Relaxed crystal structures

NaAsSeS (Cc), relaxed in r2SCAN:
{"group": "Cc", "cell": {"a": 12.981, "b": 5.808, "c": 5.764, "beta": 112.15}, "sites": [["Na", "4a", 0.24, 0.2637, 0.683], ["As", "4a", 0.0347, 0.2171, 0.0217], ["Se", "4a", 0.9909, 0.1935, 0.4047], ["S", "4a", 0.2155, 0.2346, 0.1619]]}

Na2HfSe3 (C2/m), relaxed in r2SCAN:
{"group": "C2/m", "cell": {"a": 6.917, "b": 11.997, "c": 7.242, "beta": 108.81}, "sites": [["Hf", "4g", 0, 0.1685, 0], ["Na", "2b", 0, 0.5, 0], ["Na", "2c", 0, 0, 0.5], ["Na", "4h", 0, 0.6572, 0.5], ["Se", "4i", 0.2134, 0, 0.2217], ["Se", "8j", 0.2562, 0.3191, 0.2234]]}

NaAsSeS (Cc), relaxed in r2SCAN:
{"group": "Cc", "cell": {"a": 7.986, "b": 8.475, "c": 6.82, "beta": 121.59}, "sites": [["Na", "4a", 0.983, 0.6349, 0.952], ["As", "4a", -0.0489, 0.0764, -0.0591], ["Se", "4a", 0.1756, 0.9112, 0.884], ["S", "4a", 0.7427, 0.9025, 0.9327]]}

NaAsSe2 (C2/c), relaxed in r2SCAN:
{"group": "C2/c", "cell": {"a": 8.102, "b": 8.705, "c": 6.855, "beta": 121.76}, "sites": [["Na", "4e", 0, 0.1391, 0.25], ["As", "4e", 0, 0.5785, 0.25], ["Se", "8f", 0.2202, 0.4072, 0.2245]]}

Na2As2Se3S (P1), relaxed in r2SCAN:
{"group": "P1", "cell": {"a": 5.853, "b": 5.939, "c": 6.839, "alpha": 111.62, "beta": 110.02, "gamma": 94.11}, "sites": [["Na", "1a", 0.346, 0.62, 0.952], ["Na", "1a", 0.6309, 0.3569, 0.4734], ["As", "1a", 0.8825, 0.0326, 0.9541], ["As", "1a", 0.052, 0.8987, 0.4627], ["Se", "1a", 0.2738, 0.0969, 0.902], ["Se", "1a", 0.1034, 0.2794, 0.4118], ["Se", "1a", 0.6432, 0.8494, 0.4587], ["S", "1a", 0.8502, 0.662, 0.9557]]}

Na2As2Se3S (P1), relaxed in r2SCAN:
{"group": "P1", "cell": {"a": 5.927, "b": 5.771, "c": 6.081, "alpha": 90.12, "beta": 93.82, "gamma": 89.79}, "sites": [["Na", "1a", 0.252, 0.484, 0.503], ["Na", "1a", 0.7497, 0.9837, 0.4957], ["As", "1a", 0.2081, 0.9942, 0.0842], ["As", "1a", 0.8049, 0.4984, 0.9315], ["Se", "1a", 0.2108, 0.4241, 0.0016], ["Se", "1a", 0.7999, 0.9264, 0.0017], ["S", "1a", 0.2471, 0.9864, 0.441], ["Se", "1a", 0.7544, 0.4851, 0.5482]]}
